Relaxed structures from a DFT study of gaseous SOCl2; name: thionyl chloride

They can include metastable forms and fragments. An ion may have rearranged or come apart. Learned potentials proposed many of the starting structures.

The neutral form of SOCl2 (2 Cl, 1 O and 1 S atoms, singlet), relaxed in ωB97X-D3(BJ):
4
pbc="F F F"
S -0.293 -0.527 0.105
O -1.132 0.252 0.968
Cl -0.234 0.43 -1.719
Cl 1.66 -0.156 0.646

The cation of SOCl2 (2 Cl, 1 O and 1 S atoms, charge +1, doublet), relaxed in ωB97X-D3(BJ):
4
pbc="F F F"
S -0.184 -0.375 0.037
O -1.179 0.017 0.982
Cl -0.287 0.537 -1.681
Cl 1.65 -0.18 0.662

The anion of SOCl2 (2 Cl, 1 O and 1 S atoms, charge -1, doublet), relaxed in ωB97X-D3(BJ):
4
pbc="F F F"
S 0.13 -0.017 -0.101
O -1.008 0.17 0.793
Cl -0.93 0.422 -2.193
Cl 1.808 -0.574 1.501
